Relaxed point defects in Tb7Cu3Te12 (P1)

Each is one defect in a periodic cell, named by the atoms that it adds and removes. Nearby atoms may have rearranged, and its site needn't be the most stable one. Unless it was free, the lattice is the bulk crystal's, which may come from another functional.

Te in place of one Cu atom (Cu8Tb21Te37, charge +1), relaxed in r2SCAN+rVV10:
66
Lattice="11.2165 -6.4789 0.0046 -11.2187 -6.48 -0.001 4.9711 -4.3409 -13.9325" pbc="T T T"
Tb -2.462 -12.915 -13.867
Tb 8.761 -10.792 -13.903
Tb 5.015 -8.561 -13.899
Tb 4.977 -17.227 -13.814
Tb 1.287 -15.014 -13.811
Te 7.436 -12.939 -12.123
Te 3.77 -10.751 -12.109
Te 11.251 -10.79 -12.073
Te -3.691 -10.723 -12.071
Te 0.043 -8.65 -12.136
Te 7.508 -8.639 -12.099
Te 3.706 -6.46 -12.076
Te 3.81 -15.061 -12.044
Te 0.002 -12.871 -12.038
Tb -1.276 -6.537 -10.484
Tb 2.524 -12.923 -10.371
Tb 6.284 -6.456 -10.447
Te 8.583 -10.848 -8.757
Te 5.021 -8.817 -8.786
Te 8.77 -6.516 -8.656
Te 1.239 -6.427 -8.676
Te 5.022 -4.291 -8.668
Te 1.263 -10.761 -8.608
Te -2.512 -8.648 -8.626
Te 12.471 -8.599 -8.599
Te 4.943 -13.119 -8.513
Tb 3.828 -6.633 -7.173
Tb -0.197 -4.304 -7.057
Tb 7.436 -8.722 -6.956
Tb -0.003 -8.601 -6.882
Tb -0.004 -12.9 -6.817
Tb -3.701 -10.875 -6.843
Tb 3.746 -10.921 -6.819
Tb -3.77 -6.502 -6.797
Tb -7.562 -8.882 -6.643
Te 2.534 -8.57 -5.057
Te 6.179 -10.79 -4.993
Te -1.229 -10.662 -4.997
Te -4.907 -8.694 -5.008
Te 9.839 -8.557 -5
Te 6.376 -6.66 -5.033
Te -1.196 -6.469 -5.019
Te 2.443 -12.967 -4.903
Te 3.85 -5.011 -4.662
Te 1.478 -3.537 -4.689
Cu 1.414 -6.183 -4.528
Cu 1.279 -10.724 -4.409
Cu -6.223 -6.543 -4.402
Cu -2.535 -4.359 -4.438
Cu 8.798 -6.303 -4.32
Cu -4.954 -8.575 -2.336
Cu 2.522 -8.585 -2.329
Cu -1.216 -2.054 -2.215
Te 1.254 -10.774 -1.76
Te -2.443 -8.597 -1.795
Te 5.033 -8.572 -1.814
Te -6.207 -6.393 -1.761
Te 1.272 -6.384 -1.784
Te -2.448 -4.286 -1.79
Te 8.741 -6.342 -1.713
Te 1.292 -1.979 -1.656
Te 5.085 -4.259 -1.586
Tb 3.78 -10.705 -0.008
Tb -0.016 -8.559 -0.025
Tb 7.467 -8.583 -0.01
Tb -3.679 -6.471 -0.001

Tb in place of one Te atom (Cu9Tb22Te35, charge +1), loosely relaxed in r2SCAN+rVV10:
66
Lattice="11.2165 -6.4789 0.0046 -11.2187 -6.48 -0.001 4.9711 -4.3409 -13.9325" pbc="T T T"
Tb 5.021 -12.947 -13.905
Tb 1.336 -10.655 -13.805
Tb 12.545 -8.788 -13.802
Te -0.053 -12.966 -12.198
Te 7.495 -12.951 -12.181
Te -3.74 -10.764 -12.162
Te 7.487 -8.655 -12.153
Te 3.8 -15.125 -12.08
Te 3.8 -10.785 -12.076
Te 11.179 -10.829 -12.092
Te -0.061 -8.636 -12.107
Te 3.679 -6.478 -12.135
Tb 2.462 -12.97 -10.369
Tb -1.327 -6.494 -10.354
Tb 6.194 -6.472 -10.406
Te 4.948 -12.917 -8.682
Te 1.162 -10.758 -8.664
Te 8.73 -10.721 -8.669
Te 4.918 -8.615 -8.676
Te 8.728 -6.463 -8.678
Te 4.908 -4.297 -8.708
Te 1.179 -6.494 -8.641
Te -2.682 -8.589 -8.547
Te 12.512 -8.607 -8.53
Tb -3.876 -10.913 -6.887
Tb 3.677 -10.785 -6.877
Tb -0.118 -8.626 -6.869
Tb 7.423 -8.592 -6.895
Tb 3.692 -6.433 -6.879
Tb -3.856 -6.281 -6.878
Tb -0.006 -12.902 -6.831
Tb 0.003 -4.324 -6.828
Tb -7.292 -8.604 -6.711
Te 2.411 -8.608 -5.061
Te 2.468 -12.924 -4.986
Te -1.46 -10.676 -4.986
Te 6.119 -10.597 -5.022
Te 9.975 -8.607 -5.045
Te 6.111 -6.621 -5
Te -1.441 -6.546 -4.984
Te 2.476 -4.288 -5.005
Cu -6.079 -6.557 -4.894
Cu 5.155 -4.17 -4.883
Cu 1.098 -10.79 -4.489
Cu 8.627 -6.455 -4.501
Cu 1.116 -6.417 -4.47
Cu -2.583 -4.284 -4.508
Tb -4.542 -8.597 -3.818
Cu -1.256 -2.139 -2.352
Cu 2.493 -8.618 -2.349
Te 5.008 -8.611 -1.859
Te -6.12 -6.513 -1.923
Te 5.094 -4.225 -1.926
Te 1.241 -2.133 -1.872
Te 1.212 -10.805 -1.821
Te 1.234 -6.414 -1.811
Te 8.7 -6.441 -1.814
Te -2.509 -4.319 -1.822
Te -2.438 -8.619 -1.694
Cu -4.932 -8.616 -0.928
Tb 3.758 -10.759 -0.097
Tb 3.775 -6.465 -0.087
Tb 7.436 -8.623 -0.032
Tb 0.007 -4.249 -0.019
Tb 3.566 -2.13 -0.03
Tb 0.007 -0.018 -0.023

Tb in place of one Te atom (Cu9Tb22Te35, charge +3), relaxed in r2SCAN+rVV10:
66
Lattice="11.2165 -6.4789 0.0046 -11.2187 -6.48 -0.001 4.9711 -4.3409 -13.9325" pbc="T T T"
Tb 8.671 -10.815 -13.905
Tb 4.955 -8.573 -13.921
Te 3.767 -15.141 -12.12
Te -0.068 -12.95 -12.101
Te 7.417 -12.999 -12.111
Te 3.702 -10.762 -12.117
Te 11.207 -10.737 -12.118
Te -0.025 -8.636 -12.122
Te 7.452 -8.607 -12.116
Te 3.652 -6.42 -12.131
Tb -1.387 -10.769 -10.455
Tb 2.542 -12.995 -10.411
Tb 6.113 -6.507 -10.416
Tb -1.29 -6.355 -10.415
Te 1.176 -10.765 -8.681
Te -2.575 -8.617 -8.652
Te 8.694 -6.471 -8.653
Te 4.986 -4.27 -8.663
Te 4.992 -12.941 -8.617
Te 8.668 -10.74 -8.612
Te 4.925 -8.627 -8.625
Te 12.396 -8.609 -8.625
Te 1.213 -6.485 -8.645
Tb -7.52 -8.631 -6.866
Tb 3.701 -6.406 -6.855
Tb 0.004 -12.931 -6.782
Tb -3.82 -10.831 -6.766
Tb 3.727 -10.83 -6.809
Tb -0.027 -8.58 -6.788
Tb 7.403 -8.634 -6.813
Tb -3.789 -6.389 -6.789
Tb -0.022 -4.345 -6.842
Te 2.433 -12.995 -4.982
Te -1.307 -10.725 -5.012
Te 6.158 -10.718 -4.957
Te -4.989 -8.613 -5.014
Te 2.504 -8.622 -5.028
Te 9.962 -8.626 -5.014
Te -1.316 -6.517 -4.979
Te 6.15 -6.522 -4.971
Te 2.432 -4.244 -5.003
Cu 8.678 -6.434 -4.487
Cu 1.206 -10.797 -4.441
Cu -6.278 -6.44 -4.419
Cu 1.216 -6.441 -4.424
Cu -2.54 -4.325 -4.429
Cu 4.941 -4.313 -4.417
Cu -4.999 -8.601 -2.265
Cu 2.453 -8.578 -2.305
Cu -1.267 -2.115 -2.301
Te 1.208 -10.793 -1.78
Te -2.48 -8.62 -1.832
Te 4.974 -8.597 -1.822
Te -6.267 -6.412 -1.769
Te 1.206 -6.382 -1.78
Te 8.704 -6.372 -1.814
Te -2.533 -4.295 -1.785
Te 4.955 -4.309 -1.757
Te 1.243 -2.079 -1.804
Tb 3.714 -10.69 -0.063
Tb 7.414 -8.545 -0.066
Tb -3.698 -6.5 -0.067
Tb -3.742 -10.729 -0.014
Tb -0.052 -8.582 -0.015
Tb 11.152 -6.459 -0.047
Tb 3.652 -2.128 -0.045

Tb in place of one Te atom (Cu9Tb22Te35, charge +5), relaxed in r2SCAN+rVV10:
66
Lattice="11.2165 -6.4789 0.0046 -11.2187 -6.48 -0.001 4.9711 -4.3409 -13.9325" pbc="T T T"
Tb 8.655 -10.79 -13.879
Tb 4.933 -8.536 -13.9
Te 3.724 -15.128 -12.144
Te 7.432 -13.019 -12.14
Te -0.141 -12.918 -12.106
Te 3.704 -10.752 -12.099
Te 11.197 -10.722 -12.121
Te -0.073 -8.646 -12.137
Te 7.474 -8.499 -12.117
Te 3.662 -6.335 -12.135
Tb 2.573 -13.001 -10.386
Tb -1.288 -6.346 -10.41
Tb -1.091 -10.738 -10.21
Tb 5.945 -6.701 -10.234
Te -2.573 -8.634 -8.668
Te 8.682 -6.476 -8.708
Te 4.972 -4.308 -8.675
Te 4.992 -12.949 -8.608
Te 1.303 -10.751 -8.594
Te 8.66 -10.749 -8.622
Te 12.388 -8.598 -8.633
Te 1.207 -6.5 -8.648
Te 4.869 -8.739 -8.534
Tb -7.529 -8.644 -6.874
Tb -0.02 -4.351 -6.86
Tb 0.009 -12.946 -6.754
Tb -3.811 -10.85 -6.796
Tb 7.427 -8.673 -6.793
Tb -0.038 -8.56 -6.751
Tb -3.776 -6.393 -6.784
Tb 3.662 -6.416 -6.827
Tb 3.761 -10.89 -6.684
Te -1.314 -10.729 -5.003
Te -4.988 -8.623 -5.037
Te 2.487 -8.635 -5.013
Te 9.969 -8.631 -5.019
Te 6.15 -6.55 -5.013
Te -1.313 -6.514 -4.958
Te 2.422 -4.244 -4.995
Te 2.423 -13.044 -4.933
Te 6.187 -10.741 -4.909
Cu 8.671 -6.442 -4.536
Cu 4.945 -4.336 -4.521
Cu 1.198 -10.829 -4.445
Cu -6.278 -6.461 -4.378
Cu 1.215 -6.443 -4.388
Cu -2.516 -4.323 -4.393
Cu -4.985 -8.623 -2.349
Cu 2.462 -8.5 -2.335
Cu -1.294 -2.107 -2.344
Te 5.008 -8.441 -1.894
Te 8.598 -6.386 -1.878
Te 4.999 -4.39 -1.868
Te 1.253 -10.757 -1.779
Te -2.487 -8.617 -1.829
Te 1.196 -6.333 -1.758
Te -2.545 -4.282 -1.76
Te 1.208 -1.997 -1.773
Te -6.285 -6.441 -1.726
Tb 3.725 -2.315 -0.258
Tb 3.812 -10.515 -0.223
Tb 10.984 -6.376 -0.164
Tb -3.691 -6.497 -0.051
Tb -3.754 -10.72 -0.026
Tb -0.051 -8.553 -0.022
Tb 7.425 -8.538 -0.036

Tb in place of one Te atom (Cu9Tb22Te35, charge +2, atomic moments summing to 0.6 μB), loosely relaxed in r2SCAN+rVV10:
66
Lattice="11.2165 -6.4789 0.0046 -11.2187 -6.48 -0.001 4.9711 -4.3409 -13.9325" pbc="T T T"
Tb 5.043 -12.947 -13.893
Tb 1.346 -10.648 -13.798
Tb 12.558 -8.791 -13.791
Te -0.058 -12.962 -12.203
Te 7.499 -12.95 -12.177
Te -3.732 -10.765 -12.161
Te 7.494 -8.664 -12.153
Te 3.812 -15.127 -12.075
Te 3.81 -10.779 -12.078
Te 11.185 -10.823 -12.101
Te -0.056 -8.638 -12.115
Te 3.674 -6.477 -12.135
Tb 2.461 -12.957 -10.4
Tb -1.309 -6.49 -10.372
Tb 6.188 -6.486 -10.438
Te 4.944 -12.929 -8.669
Te 1.158 -10.761 -8.665
Te 8.721 -10.707 -8.672
Te 4.924 -8.619 -8.666
Te 8.725 -6.487 -8.679
Te 4.921 -4.289 -8.698
Te -2.661 -8.594 -8.569
Te 12.453 -8.608 -8.569
Te 1.188 -6.478 -8.64
Tb -3.842 -10.906 -6.927
Tb 3.665 -10.788 -6.879
Tb -0.102 -8.622 -6.882
Tb 7.411 -8.598 -6.869
Tb 3.685 -6.435 -6.887
Tb -3.831 -6.291 -6.921
Tb -0.025 -12.899 -6.837
Tb -7.425 -8.611 -6.813
Tb -0.026 -4.328 -6.833
Te 2.419 -8.602 -5.058
Te 2.45 -12.946 -4.985
Te -1.453 -10.662 -4.985
Te 6.126 -10.682 -5.018
Te 9.964 -8.609 -5.041
Te -1.441 -6.553 -4.986
Te 6.129 -6.541 -5.007
Te 2.459 -4.261 -5.011
Cu -6.151 -6.565 -4.805
Cu 5.088 -4.166 -4.82
Cu 1.108 -10.782 -4.474
Cu 1.122 -6.414 -4.456
Cu 8.649 -6.447 -4.491
Cu -2.575 -4.29 -4.503
Tb -4.481 -8.605 -3.762
Cu 2.499 -8.618 -2.344
Cu -1.258 -2.135 -2.34
Te 5.017 -8.615 -1.868
Te -6.113 -6.527 -1.926
Te 5.101 -4.216 -1.922
Te 1.242 -2.132 -1.879
Te 1.218 -10.806 -1.819
Te 1.242 -6.412 -1.809
Te 8.706 -6.435 -1.811
Te -2.504 -4.319 -1.822
Te -2.412 -8.617 -1.674
Cu -4.92 -8.615 -0.916
Tb 3.76 -10.753 -0.093
Tb 3.781 -6.475 -0.088
Tb 7.436 -8.621 -0.037
Tb 0.015 -4.244 -0.023
Tb 3.559 -2.133 -0.03
Tb 0.016 -0.02 -0.021

Tb in place of one Te atom (Cu9Tb22Te35, charge +4, atomic moments summing to 0.4 μB), relaxed in r2SCAN+rVV10:
66
Lattice="11.2165 -6.4789 0.0046 -11.2187 -6.48 -0.001 4.9711 -4.3409 -13.9325" pbc="T T T"
Tb 8.661 -10.808 -13.894
Tb 4.949 -8.565 -13.917
Te 3.748 -15.14 -12.132
Te 7.422 -13.008 -12.119
Te -0.087 -12.944 -12.105
Te 3.704 -10.759 -12.113
Te 11.204 -10.736 -12.124
Te -0.039 -8.638 -12.13
Te 7.463 -8.565 -12.115
Te 3.661 -6.394 -12.135
Tb 2.564 -12.999 -10.398
Tb -1.261 -10.764 -10.357
Tb -1.289 -6.349 -10.408
Tb 6.037 -6.598 -10.327
Te -2.582 -8.623 -8.66
Te 8.684 -6.478 -8.672
Te 4.984 -4.28 -8.67
Te 4.993 -12.939 -8.612
Te 1.225 -10.757 -8.648
Te 8.663 -10.742 -8.615
Te 4.901 -8.672 -8.591
Te 12.396 -8.601 -8.627
Te 1.211 -6.488 -8.646
Tb -7.522 -8.633 -6.867
Tb -0.021 -4.345 -6.85
Tb 0.004 -12.934 -6.769
Tb 3.738 -10.851 -6.759
Tb -3.818 -10.835 -6.772
Tb 7.411 -8.65 -6.8
Tb -0.035 -8.571 -6.776
Tb -3.783 -6.391 -6.785
Tb 3.687 -6.404 -6.843
Te 2.427 -13.009 -4.964
Te -1.31 -10.724 -5.005
Te -4.988 -8.615 -5.016
Te 2.495 -8.622 -5.025
Te 9.964 -8.627 -5.019
Te -1.318 -6.514 -4.97
Te 6.149 -6.528 -4.982
Te 2.429 -4.239 -4.998
Te 6.163 -10.726 -4.94
Cu 8.676 -6.435 -4.509
Cu 1.203 -10.805 -4.439
Cu -6.282 -6.448 -4.408
Cu 1.212 -6.436 -4.42
Cu -2.536 -4.323 -4.423
Cu 4.941 -4.318 -4.44
Cu -4.999 -8.608 -2.281
Cu 2.456 -8.549 -2.323
Cu -1.27 -2.118 -2.319
Te 4.987 -8.539 -1.852
Te 1.226 -10.782 -1.776
Te -2.485 -8.623 -1.833
Te -6.273 -6.419 -1.753
Te 1.203 -6.365 -1.777
Te 8.669 -6.385 -1.844
Te -2.534 -4.293 -1.781
Te 4.961 -4.333 -1.789
Te 1.234 -2.049 -1.794
Tb 3.758 -10.61 -0.132
Tb 7.422 -8.546 -0.059
Tb -3.691 -6.498 -0.065
Tb 11.078 -6.431 -0.098
Tb 3.682 -2.199 -0.127
Tb -3.743 -10.736 -0.027
Tb -0.051 -8.572 -0.021

Tb in place of one Cu atom (Cu8Tb22Te36, charge +2), relaxed in r2SCAN+rVV10:
66
Lattice="11.2165 -6.4789 0.0046 -11.2187 -6.48 -0.001 4.9711 -4.3409 -13.9325" pbc="T T T"
Tb 8.684 -15.002 -13.862
Tb 8.698 -10.89 -13.877
Tb 4.985 -8.572 -13.923
Tb 4.987 -4.349 -13.897
Tb 5.138 -12.935 -13.776
Tb 8.574 -6.458 -13.831
Tb 1.345 -15.169 -13.737
Tb 1.332 -10.71 -13.747
Te -0.042 -12.938 -12.149
Te -3.745 -10.751 -12.073
Te 3.805 -10.752 -12.05
Te 11.206 -10.792 -12.092
Te 7.48 -8.673 -12.097
Te -0.02 -8.629 -12.09
Te 3.671 -6.47 -12.102
Te 3.812 -15.108 -12.03
Te 7.489 -12.942 -11.967
Tb 2.448 -12.909 -10.386
Tb 6.166 -6.505 -10.395
Tb -1.196 -6.469 -10.322
Te 4.941 -12.931 -8.658
Te 8.72 -10.71 -8.668
Te 12.229 -8.597 -8.722
Te 8.72 -6.517 -8.676
Te 4.957 -4.314 -8.655
Te 1.201 -10.743 -8.634
Te -2.517 -8.617 -8.632
Te 4.936 -8.631 -8.601
Te 1.269 -6.454 -8.606
Tb -7.738 -8.639 -7.079
Tb -3.712 -10.891 -6.928
Tb -3.724 -6.342 -6.933
Tb -0.054 -12.876 -6.827
Tb 3.685 -10.817 -6.829
Tb -0.024 -8.607 -6.832
Tb 7.44 -8.61 -6.824
Tb 3.731 -6.435 -6.807
Tb -0.052 -4.347 -6.807
Te -5.201 -8.618 -5.453
Te 2.402 -13.012 -5.009
Te -1.329 -10.692 -4.985
Te 6.175 -10.738 -5.012
Te 2.499 -8.615 -4.985
Te 9.98 -8.611 -4.993
Te -1.34 -6.524 -4.976
Te 6.198 -6.495 -4.98
Te 2.424 -4.237 -5.018
Cu 1.197 -10.799 -4.422
Cu -6.317 -6.402 -4.412
Cu 1.194 -6.433 -4.423
Cu 8.716 -6.421 -4.416
Cu -2.531 -4.311 -4.428
Cu 4.925 -4.341 -4.374
Tb -4.784 -8.587 -2.658
Cu 2.481 -8.609 -2.268
Cu -1.25 -2.126 -2.271
Te 1.24 -10.81 -1.752
Te 4.999 -8.607 -1.789
Te 1.256 -6.395 -1.758
Te 8.716 -6.397 -1.754
Te -2.51 -4.33 -1.767
Te 1.271 -2.114 -1.8
Te -6.287 -6.347 -1.746
Te 4.962 -4.364 -1.722
Te -2.203 -8.606 -1.605
Tb 7.445 -8.606 -0.012

Cu in place of one Te atom (Cu10Tb21Te35, charge +1), relaxed in r2SCAN+rVV10:
66
Lattice="11.2165 -6.4789 0.0046 -11.2187 -6.48 -0.001 4.9711 -4.3409 -13.9325" pbc="T T T"
Tb 1.219 -15.073 -13.885
Tb 5.01 -12.931 -13.866
Tb 1.213 -10.813 -13.892
Te 3.721 -15.1 -12.142
Te -0.067 -12.942 -12.098
Te 7.438 -12.945 -12.107
Te -3.751 -10.766 -12.135
Te 3.702 -10.787 -12.145
Te 11.183 -10.758 -12.11
Te -0.04 -8.653 -12.129
Te 7.471 -8.637 -12.13
Te 3.675 -6.461 -12.103
Tb 2.459 -12.957 -10.378
Tb -1.247 -6.472 -10.361
Tb 6.218 -6.465 -10.407
Te 4.997 -12.957 -8.635
Te 1.233 -10.75 -8.628
Te 8.727 -10.758 -8.623
Te -2.533 -8.621 -8.613
Te 4.954 -8.616 -8.634
Te 12.447 -8.625 -8.582
Te 1.254 -6.469 -8.629
Te 8.738 -6.452 -8.637
Te 4.99 -4.26 -8.633
Tb 7.461 -8.604 -6.86
Tb -0.005 -12.886 -6.82
Tb -3.748 -10.825 -6.828
Tb 3.734 -10.819 -6.837
Tb -7.472 -8.609 -6.826
Tb -0.02 -8.613 -6.833
Tb -3.742 -6.414 -6.833
Tb 3.751 -6.413 -6.837
Tb -0.007 -4.351 -6.806
Te 2.461 -12.986 -4.978
Te -1.296 -10.692 -4.951
Te 6.198 -10.714 -5.007
Te 2.525 -8.609 -5.017
Te 9.994 -8.612 -5.017
Te 6.198 -6.518 -4.988
Te 2.468 -4.243 -4.994
Te -4.888 -8.615 -4.935
Te -1.304 -6.543 -4.928
Cu -6.234 -6.436 -4.461
Cu 1.235 -10.791 -4.443
Cu 1.232 -6.427 -4.44
Cu 8.717 -6.428 -4.431
Cu -2.506 -4.316 -4.438
Cu 4.984 -4.308 -4.447
Cu 2.477 -8.602 -2.283
Cu -1.27 -2.125 -2.304
Cu -4.95 -8.589 -2.222
Te 1.156 -10.77 -1.794
Te 4.991 -8.598 -1.826
Te -6.229 -6.412 -1.808
Te 1.171 -6.423 -1.783
Te 8.683 -6.389 -1.771
Te -2.539 -4.335 -1.777
Te 5.008 -4.303 -1.798
Te 1.245 -2.118 -1.832
Cu -2.581 -8.619 -1.741
Tb 3.73 -10.724 -0.019
Tb -7.534 -8.596 -0.03
Tb 7.428 -8.599 -0.02
Tb 3.736 -6.473 -0.02
Tb -0.009 -4.23 -0.002
Tb -0.003 -0.012 -0.001

Cu in place of one Te atom (Cu10Tb21Te35, charge -1), loosely relaxed in r2SCAN+rVV10:
66
Lattice="11.2165 -6.4789 0.0046 -11.2187 -6.48 -0.001 4.9711 -4.3409 -13.9325" pbc="T T T"
Tb 12.407 -12.963 -13.923
Tb 4.974 -8.59 -13.91
Tb 4.966 -4.357 -13.911
Te 3.708 -15.117 -12.133
Te -0.065 -12.956 -12.106
Te 7.412 -12.961 -12.141
Te -3.734 -10.787 -12.146
Te 3.705 -10.786 -12.141
Te 11.203 -10.802 -12.093
Te -0.039 -8.662 -12.113
Te 7.495 -8.627 -12.135
Te 3.686 -6.48 -12.093
Tb 2.469 -12.962 -10.362
Tb -1.317 -6.493 -10.365
Tb 6.231 -6.467 -10.374
Te 4.998 -12.926 -8.659
Te 4.975 -4.273 -8.657
Te 8.711 -10.787 -8.584
Te 1.245 -10.746 -8.604
Te 4.946 -8.611 -8.627
Te 1.229 -6.487 -8.619
Te 8.722 -6.409 -8.589
Te -2.617 -8.604 -8.513
Te 12.518 -8.616 -8.522
Tb 7.471 -8.601 -6.851
Tb 0.023 -12.892 -6.8
Tb 3.76 -10.841 -6.799
Tb -0.06 -8.614 -6.817
Tb 3.756 -6.39 -6.808
Tb 0.023 -4.338 -6.802
Tb -3.848 -10.824 -6.72
Tb -7.296 -8.593 -6.71
Tb -3.826 -6.384 -6.723
Te -1.336 -10.7 -4.961
Te 6.187 -10.597 -4.953
Cu -5.086 -8.604 -4.998
Te 2.491 -8.611 -5.006
Te 10.026 -8.604 -5.002
Te -1.324 -6.519 -4.955
Te 2.486 -4.257 -4.972
Te 2.488 -12.956 -4.941
Te 6.17 -6.62 -4.937
Cu -6.083 -6.493 -4.629
Cu 5.135 -4.232 -4.628
Cu 1.184 -10.799 -4.437
Cu 1.202 -6.415 -4.435
Cu 8.693 -6.443 -4.429
Cu -2.515 -4.292 -4.432
Cu -5.031 -8.621 -2.368
Cu 2.482 -8.614 -2.281
Cu -1.262 -2.137 -2.275
Te -2.53 -8.62 -1.857
Te -6.225 -6.417 -1.879
Te 4.969 -4.325 -1.871
Te 1.204 -10.808 -1.77
Te 4.999 -8.613 -1.788
Te 1.22 -6.412 -1.769
Te 8.695 -6.425 -1.761
Te -2.513 -4.332 -1.766
Te 1.25 -2.126 -1.807
Tb -7.51 -8.61 -0.065
Tb 3.736 -10.755 -0.022
Tb -3.776 -10.74 -0.001
Tb -0.074 -8.609 -0.038
Tb -3.761 -6.498 -0.004
Tb 3.748 -6.479 -0.007

Cu in place of one Te atom (Cu10Tb21Te35, charge -3), loosely relaxed in r2SCAN+rVV10:
66
Lattice="11.2165 -6.4789 0.0046 -11.2187 -6.48 -0.001 4.9711 -4.3409 -13.9325" pbc="T T T"
Tb 1.177 -15.062 -13.921
Tb 8.717 -15.095 -13.922
Tb 12.418 -12.952 -13.892
Tb 1.193 -10.83 -13.895
Tb 8.717 -10.811 -13.91
Tb 4.977 -8.596 -13.879
Tb 4.972 -4.358 -13.886
Te 3.708 -15.108 -12.134
Te -0.046 -12.953 -12.059
Te 7.409 -12.956 -12.128
Te -3.743 -10.784 -12.101
Te 3.722 -10.803 -12.124
Te 11.201 -10.784 -12.078
Te -0.01 -8.637 -12.079
Te 7.477 -8.64 -12.093
Te 3.698 -6.482 -12.066
Tb 2.503 -12.973 -10.317
Tb -1.305 -6.472 -10.33
Tb 6.262 -6.463 -10.313
Te 5.013 -12.891 -8.674
Te 4.975 -4.285 -8.667
Te 1.286 -10.752 -8.588
Te 8.744 -10.776 -8.552
Te -2.474 -8.63 -8.597
Te 4.994 -8.612 -8.564
Te 1.278 -6.467 -8.613
Te 8.745 -6.424 -8.558
Te 12.534 -8.607 -8.509
Tb 0.058 -12.891 -6.77
Tb 3.801 -10.856 -6.77
Tb -0.001 -8.599 -6.818
Tb 7.502 -8.604 -6.793
Tb -3.801 -6.485 -6.753
Tb 3.799 -6.361 -6.785
Tb 0.065 -4.33 -6.787
Tb -3.815 -10.743 -6.738
Tb -7.205 -8.595 -6.71
Cu -4.972 -8.608 -5.294
Te -1.301 -10.679 -4.952
Te 2.546 -8.6 -4.984
Te 10.071 -8.603 -4.959
Te 2.533 -4.241 -4.958
Te 2.531 -12.956 -4.927
Te 6.228 -10.669 -4.943
Te 6.214 -6.558 -4.926
Te -1.291 -6.528 -4.949
Cu 1.228 -10.789 -4.451
Cu -6.032 -6.61 -4.507
Cu 1.245 -6.4 -4.47
Cu 5.175 -4.136 -4.532
Cu 8.74 -6.43 -4.443
Cu -2.469 -4.292 -4.439
Cu -5.237 -8.629 -2.895
Cu 2.494 -8.614 -2.212
Cu -1.246 -2.135 -2.218
Te 1.211 -10.812 -1.762
Te -2.636 -8.602 -1.849
Te 5.016 -8.61 -1.769
Te -6.236 -6.432 -1.784
Te 1.214 -6.411 -1.774
Te 4.948 -4.319 -1.785
Te 1.272 -2.132 -1.764
Te 8.704 -6.415 -1.742
Te -2.512 -4.329 -1.749
Tb -0.114 -8.605 -0.087
Tb -7.475 -8.608 0.001

Cu in place of one Te atom (Cu10Tb21Te35, charge -2, atomic moments summing to 0.6 μB), loosely relaxed in r2SCAN+rVV10:
66
Lattice="11.2165 -6.4789 0.0046 -11.2187 -6.48 -0.001 4.9711 -4.3409 -13.9325" pbc="T T T"
Tb 1.186 -15.069 -13.925
Tb 12.416 -12.956 -13.904
Tb 1.202 -10.835 -13.915
Tb 8.721 -10.822 -13.918
Tb 4.98 -8.594 -13.89
Tb 4.974 -4.355 -13.892
Te 3.708 -15.107 -12.128
Te -0.044 -12.952 -12.068
Te 7.408 -12.958 -12.124
Te -3.733 -10.785 -12.107
Te 3.713 -10.797 -12.123
Te 11.208 -10.791 -12.078
Te -0.019 -8.645 -12.09
Te 7.485 -8.64 -12.097
Te 3.702 -6.48 -12.065
Tb 2.498 -12.967 -10.326
Tb -1.306 -6.475 -10.346
Tb 6.261 -6.468 -10.322
Te 5.019 -12.9 -8.666
Te 4.982 -4.282 -8.658
Te 8.748 -10.773 -8.561
Te 1.286 -10.749 -8.579
Te -2.508 -8.616 -8.565
Te 4.985 -8.609 -8.576
Te 1.263 -6.471 -8.604
Te 8.753 -6.422 -8.559
Te 12.556 -8.609 -8.498
Tb 0.06 -12.894 -6.774
Tb 3.799 -10.848 -6.767
Tb -0.012 -8.603 -6.809
Tb 7.494 -8.6 -6.801
Tb 3.792 -6.374 -6.782
Tb 0.065 -4.328 -6.78
Tb -3.818 -10.776 -6.734
Tb -7.209 -8.592 -6.7
Tb -3.796 -6.439 -6.747
Cu -4.961 -8.603 -5.223
Te -1.302 -10.69 -4.958
Te 2.527 -8.604 -4.991
Te 10.059 -8.602 -4.972
Te 2.533 -4.244 -4.956
Te 2.528 -12.962 -4.931
Te 6.22 -10.647 -4.943
Te 6.203 -6.573 -4.925
Te -1.293 -6.519 -4.95
Cu -6.025 -6.59 -4.522
Cu 5.191 -4.14 -4.529
Cu 1.225 -10.801 -4.44
Cu 1.239 -6.399 -4.442
Cu 8.727 -6.433 -4.429
Cu -2.481 -4.29 -4.43
Cu -5.202 -8.624 -2.827
Cu 2.497 -8.616 -2.244
Cu -1.247 -2.136 -2.236
Te -2.619 -8.609 -1.858
Te 1.213 -10.811 -1.765
Te 5.014 -8.61 -1.778
Te -6.236 -6.424 -1.807
Te 1.225 -6.412 -1.765
Te -2.508 -4.33 -1.751
Te 4.958 -4.32 -1.8
Te 1.269 -2.127 -1.779
Te 8.705 -6.42 -1.744
Tb -0.105 -8.606 -0.078
Tb 3.743 -10.746 0.003
Tb -7.485 -8.612 -0.019
